Relaxed surfaces of Hf35C28Sb10Sn3GeTl (R3)

Miller indices refer to the conventional cell with roughly a = 8.7 Å, c = 62.9 Å. A slab's termination, or an adsorbate's site, needn't be the most stable one. Unless it was free, the lattice is the bulk crystal's, which may come from another functional.

A (0001) slab (28 C, 1 Ge, 35 Hf, 10 Sb, 3 Sn and 1 Tl atoms), relaxed in RPBE with the first 49 atoms held:
78
Lattice="8.8213 0 0 -4.4107 7.6395 0 0 0 33.2934" pbc="T T F"
Sb 5.734 1.063 6.239
Sb 2.464 2.142 6.239
Sb -0.629 3.199 6.247
Sb 5.034 4.434 6.239
Sb 1.955 5.496 6.247
Sb -1.326 6.585 6.247
Ge 0 0 6.315
Hf 1.874 0.362 8.707
Hf 7.57 1.442 8.707
Hf 4.411 2.546 8.682
Hf 1.26 3.636 8.689
Hf -1.892 4.731 8.689
Hf 3.787 5.835 8.707
Hf 0.632 6.912 8.689
C 3.779 0.73 9.854
C 0.631 1.824 9.871
C 6.3 2.908 9.854
C 3.153 4.002 9.854
C 0 5.093 9.856
C -3.146 6.181 9.871
C 2.515 7.274 9.871
Hf 0 0 11.332
Hf 5.669 1.092 11.318
Hf 2.522 2.184 11.318
Hf -0.63 3.275 11.319
Hf 5.041 4.364 11.318
Hf 1.889 5.456 11.319
Hf -1.259 6.547 11.319
C 1.891 0.364 12.598
C 7.56 1.456 12.598
C 4.411 2.546 12.596
C 1.26 3.638 12.596
C -1.89 4.729 12.596
C 3.78 5.82 12.598
C 0.63 6.911 12.596
Hf 3.781 0.728 13.953
Hf 0.631 1.82 13.954
Hf 6.301 2.91 13.953
Hf 3.151 4.001 13.953
Hf 0 5.093 13.954
Hf -3.15 6.183 13.954
Hf 2.519 7.276 13.954
C 0 0 15.307
C 5.67 1.091 15.306
C 2.52 2.183 15.306
C -0.631 3.274 15.307
C 5.041 4.365 15.306
C 1.89 5.456 15.307
C -1.26 6.548 15.307
Hf 1.892 0.364 16.583
Hf 7.561 1.456 16.583
Hf 4.411 2.546 16.587
Hf 1.261 3.639 16.586
Hf -1.89 4.728 16.586
Hf 3.78 5.819 16.583
Hf 0.629 6.912 16.586
C 3.786 0.728 18.045
C 0.629 1.819 18.041
C 6.298 2.914 18.045
C 3.149 3.997 18.045
C -3.15 6.185 18.041
C 2.521 7.275 18.041
C 0 5.093 18.05
Hf 0 0 19.194
Hf 5.671 1.088 19.206
Hf 2.518 2.184 19.206
Hf -0.628 3.269 19.207
Hf 5.043 4.367 19.206
Hf 1.894 5.461 19.207
Hf -1.266 6.549 19.207
Sb 4.411 2.546 21.668
Sb 1.258 3.618 21.652
Sb -1.906 4.741 21.652
Sb 0.648 6.919 21.652
Sn 1.894 0.376 21.767
Sn 7.549 1.452 21.767
Sn 3.789 5.812 21.767
Tl 0 0 24.429

A (0001) slab with H added as an adsorbate (28 C, 1 Ge, 1 H, 35 Hf, 10 Sb, 3 Sn and 1 Tl atoms), relaxed in RPBE with the first 29 atoms held:
79
Lattice="8.8213 0 0 -4.4107 7.6395 0 0 0 33.2934" pbc="T T F"
Tl 0 0 6.365
Sn 1.895 0.376 9.024
Sn 7.548 1.453 9.024
Sn 3.789 5.811 9.024
Sb 4.411 2.546 9.125
Sb 1.258 3.618 9.142
Sb -1.906 4.741 9.142
Sb 0.649 6.92 9.142
Hf 0 0 11.594
Hf 5.672 1.089 11.587
Hf 2.518 2.183 11.587
Hf -0.628 3.268 11.586
Hf 5.042 4.368 11.587
Hf 1.894 5.461 11.586
Hf -1.266 6.549 11.586
C 3.786 0.728 12.749
C 6.298 2.915 12.749
C 3.148 3.997 12.749
C 0 5.093 12.742
C 0.629 1.818 12.753
C -3.151 6.186 12.753
C 2.522 7.275 12.753
Hf 1.891 0.364 14.21
Hf 7.561 1.456 14.21
Hf 4.411 2.546 14.206
Hf 1.262 3.638 14.207
Hf -1.891 4.728 14.207
Hf 3.78 5.82 14.21
Hf 0.629 6.913 14.207
C 0 0 15.489
C 5.67 1.091 15.489
C 2.521 2.183 15.489
C -0.631 3.274 15.488
C 5.041 4.365 15.489
C 1.89 5.456 15.488
C -1.26 6.548 15.488
Hf 3.78 0.728 16.839
Hf 0.63 1.819 16.839
Hf 6.301 2.91 16.839
Hf 3.151 4.002 16.839
Hf 0 5.093 16.838
Hf -3.151 6.184 16.839
Hf 2.52 7.276 16.839
C 1.89 0.363 18.199
C 7.561 1.455 18.199
C 4.411 2.546 18.199
C 1.26 3.638 18.199
C -1.89 4.729 18.199
C 3.78 5.821 18.199
C 0.63 6.912 18.199
Hf 0 0 19.474
Hf 5.669 1.092 19.476
Hf 2.522 2.184 19.476
Hf -0.629 3.274 19.474
Hf 5.041 4.364 19.476
Hf 1.89 5.458 19.474
Hf -1.261 6.547 19.474
C 3.785 0.729 20.932
C 0.63 1.82 20.934
C 6.297 2.913 20.932
C 3.15 3.997 20.932
C 0 5.093 20.934
C -3.15 6.184 20.934
C 2.519 7.275 20.934
Hf 1.899 0.365 22.095
Hf 7.556 1.463 22.095
Hf 4.411 2.546 22.112
Hf 1.263 3.642 22.101
Hf -1.888 4.725 22.101
Hf 3.777 5.812 22.095
Hf 0.625 6.912 22.101
Ge 0 0 24.193
Sb 5.714 1.087 24.537
Sb 2.495 2.148 24.537
Sb -0.618 3.234 24.531
Sb 5.023 4.405 24.537
Sb 1.919 5.487 24.531
Sb -1.301 6.558 24.531
H 0 0 25.739

A (0001) slab with H added as an adsorbate (28 C, 1 Ge, 1 H, 35 Hf, 10 Sb, 3 Sn and 1 Tl atoms), relaxed in RPBE with the first 49 atoms held:
79
Lattice="8.8213 0 0 -4.4107 7.6395 0 0 0 33.2934" pbc="T T F"
Sb 5.734 1.063 6.239
Sb 2.464 2.142 6.239
Sb -0.629 3.199 6.247
Sb 5.034 4.434 6.239
Sb 1.955 5.496 6.247
Sb -1.326 6.585 6.247
Ge 0 0 6.315
Hf 1.874 0.362 8.707
Hf 7.57 1.442 8.707
Hf 4.411 2.546 8.682
Hf 1.26 3.636 8.689
Hf -1.892 4.731 8.689
Hf 3.787 5.835 8.707
Hf 0.632 6.912 8.689
C 3.779 0.73 9.854
C 0.631 1.824 9.871
C 6.3 2.908 9.854
C 3.153 4.002 9.854
C 0 5.093 9.856
C -3.146 6.181 9.871
C 2.515 7.274 9.871
Hf 0 0 11.332
Hf 5.669 1.092 11.318
Hf 2.522 2.184 11.318
Hf -0.63 3.275 11.319
Hf 5.041 4.364 11.318
Hf 1.889 5.456 11.319
Hf -1.259 6.547 11.319
C 1.891 0.364 12.598
C 7.56 1.456 12.598
C 4.411 2.546 12.596
C 1.26 3.638 12.596
C -1.89 4.729 12.596
C 3.78 5.82 12.598
C 0.63 6.911 12.596
Hf 3.781 0.728 13.953
Hf 0.631 1.82 13.954
Hf 6.301 2.91 13.953
Hf 3.151 4.001 13.953
Hf 0 5.093 13.954
Hf -3.15 6.183 13.954
Hf 2.519 7.276 13.954
C 0 0 15.307
C 5.67 1.091 15.306
C 2.52 2.183 15.306
C -0.631 3.274 15.307
C 5.041 4.365 15.306
C 1.89 5.456 15.307
C -1.26 6.548 15.307
Hf 1.891 0.363 16.582
Hf 7.561 1.457 16.588
Hf 4.411 2.546 16.584
Hf 1.261 3.638 16.585
Hf -1.89 4.727 16.587
Hf 3.779 5.821 16.582
Hf 0.629 6.912 16.585
C 3.786 0.73 18.035
C 0.626 1.818 18.048
C 6.299 2.916 18.05
C 3.145 3.996 18.037
C -3.146 6.183 18.031
C 2.522 7.275 18.049
C 0 5.093 18.05
Hf 5.655 1.087 19.204
Hf 2.522 2.185 19.204
Hf -0.624 3.281 19.215
Hf 5.036 4.371 19.196
Hf 1.892 5.451 19.206
Hf -1.26 6.556 19.205
Hf -4.397 7.624 19.192
Sn 7.588 1.363 21.56
Sb 4.403 2.562 21.635
Sb -1.917 4.772 21.595
Sb 0.651 6.91 21.642
Sb 1.268 3.606 21.651
Sn 1.895 0.395 21.754
Sn 3.785 5.813 21.761
H 7.489 1.531 23.278
Tl -3.149 6.23 24.415

A (0001) slab with OH added as an adsorbate (28 C, 1 Ge, 1 H, 35 Hf, 1 O, 10 Sb, 3 Sn and 1 Tl atoms), relaxed in RPBE with the first 29 atoms held:
80
Lattice="8.8213 0 0 -4.4107 7.6395 0 0 0 33.2934" pbc="T T F"
Tl 0 0 6.365
Sn 1.895 0.376 9.024
Sn 7.548 1.453 9.024
Sn 3.789 5.811 9.024
Sb 4.411 2.546 9.125
Sb 1.258 3.618 9.142
Sb -1.906 4.741 9.142
Sb 0.649 6.92 9.142
Hf 0 0 11.594
Hf 5.672 1.089 11.587
Hf 2.518 2.183 11.587
Hf -0.628 3.268 11.586
Hf 5.042 4.368 11.587
Hf 1.894 5.461 11.586
Hf -1.266 6.549 11.586
C 3.786 0.728 12.749
C 6.298 2.915 12.749
C 3.148 3.997 12.749
C 0 5.093 12.742
C 0.629 1.818 12.753
C -3.151 6.186 12.753
C 2.522 7.275 12.753
Hf 1.891 0.364 14.21
Hf 7.561 1.456 14.21
Hf 4.411 2.546 14.206
Hf 1.262 3.638 14.207
Hf -1.891 4.728 14.207
Hf 3.78 5.82 14.21
Hf 0.629 6.913 14.207
C 0 0 15.489
C 5.67 1.091 15.489
C 2.521 2.183 15.489
C -0.631 3.274 15.489
C 5.041 4.365 15.489
C 1.89 5.456 15.489
C -1.26 6.549 15.488
Hf 3.78 0.728 16.839
Hf 0.63 1.819 16.84
Hf 6.301 2.91 16.839
Hf 3.151 4.002 16.839
Hf 0 5.093 16.838
Hf -3.151 6.184 16.84
Hf 2.52 7.276 16.84
C 1.89 0.363 18.199
C 7.561 1.455 18.2
C 4.41 2.547 18.199
C 1.26 3.638 18.199
C -1.89 4.729 18.199
C 3.78 5.821 18.2
C 0.629 6.912 18.199
Hf 0 0 19.478
Hf 5.669 1.092 19.475
Hf 2.522 2.183 19.475
Hf -0.63 3.274 19.475
Hf 5.04 4.364 19.476
Hf 1.891 5.458 19.475
Hf -1.261 6.547 19.475
C 3.782 0.729 20.929
C 0.629 1.819 20.937
C 6.297 2.913 20.929
C 3.151 3.999 20.928
C -0.001 5.093 20.931
C -3.151 6.185 20.938
C 2.521 7.275 20.937
Hf 1.905 0.365 22.096
Hf 7.549 1.468 22.096
Hf 4.41 2.548 22.111
Hf 1.264 3.642 22.096
Hf -1.888 4.727 22.102
Hf 3.775 5.806 22.103
Hf 0.627 6.911 22.099
Ge 8.789 0 24.198
Sb 5.684 1.086 24.532
Sb 2.495 2.149 24.532
Sb -0.619 3.247 24.519
Sb 5.032 4.402 24.542
Sb 1.917 5.469 24.533
Sb -1.295 6.569 24.534
O 4.382 7.527 26.023
H -0.041 0.787 26.397

A (0001) slab with OH added as an adsorbate (28 C, 1 Ge, 1 H, 35 Hf, 1 O, 10 Sb, 3 Sn and 1 Tl atoms), relaxed in RPBE with the first 49 atoms held:
80
Lattice="8.8213 0 0 -4.4107 7.6395 0 0 0 33.2934" pbc="T T F"
Sb 5.734 1.063 6.239
Sb 2.464 2.142 6.239
Sb -0.629 3.199 6.247
Sb 5.034 4.434 6.239
Sb 1.955 5.496 6.247
Sb -1.326 6.585 6.247
Ge 0 0 6.315
Hf 1.874 0.362 8.707
Hf 7.57 1.442 8.707
Hf 4.411 2.546 8.682
Hf 1.26 3.636 8.689
Hf -1.892 4.731 8.689
Hf 3.787 5.835 8.707
Hf 0.632 6.912 8.689
C 3.779 0.73 9.854
C 0.631 1.824 9.871
C 6.3 2.908 9.854
C 3.153 4.002 9.854
C 0 5.093 9.856
C -3.146 6.181 9.871
C 2.515 7.274 9.871
Hf 0 0 11.332
Hf 5.669 1.092 11.318
Hf 2.522 2.184 11.318
Hf -0.63 3.275 11.319
Hf 5.041 4.364 11.318
Hf 1.889 5.456 11.319
Hf -1.259 6.547 11.319
C 1.891 0.364 12.598
C 7.56 1.456 12.598
C 4.411 2.546 12.596
C 1.26 3.638 12.596
C -1.89 4.729 12.596
C 3.78 5.82 12.598
C 0.63 6.911 12.596
Hf 3.781 0.728 13.953
Hf 0.631 1.82 13.954
Hf 6.301 2.91 13.953
Hf 3.151 4.001 13.953
Hf 0 5.093 13.954
Hf -3.15 6.183 13.954
Hf 2.519 7.276 13.954
C 0 0 15.307
C 5.67 1.091 15.306
C 2.52 2.183 15.306
C -0.631 3.274 15.307
C 5.041 4.365 15.306
C 1.89 5.456 15.307
C -1.26 6.548 15.307
Hf 1.891 0.362 16.582
Hf 7.561 1.458 16.583
Hf 4.41 2.547 16.585
Hf 1.26 3.638 16.585
Hf -1.889 4.727 16.586
Hf 3.78 5.821 16.587
Hf 0.63 6.913 16.585
C 3.788 0.729 18.042
C 0.628 1.823 18.032
C 6.298 2.914 18.038
C 3.148 3.997 18.047
C -0.002 5.092 18.047
C -3.15 6.187 18.048
C 2.523 7.273 18.05
Hf 0.01 0.024 19.191
Hf 5.668 1.094 19.206
Hf 2.514 2.178 19.2
Hf -0.633 3.269 19.218
Hf 5.051 4.353 19.203
Hf 1.875 5.454 19.205
Hf -1.256 6.55 19.206
Sn 3.821 5.89 21.532
Sb 4.396 2.547 21.643
Sb 1.245 3.601 21.64
Sb -1.893 4.763 21.644
Sb 0.668 6.922 21.652
Sn 1.911 0.39 21.769
Sn 7.544 1.451 21.776
O 3.77 5.806 23.616
H 4.262 5.005 23.875
Tl 0.204 0.547 24.613
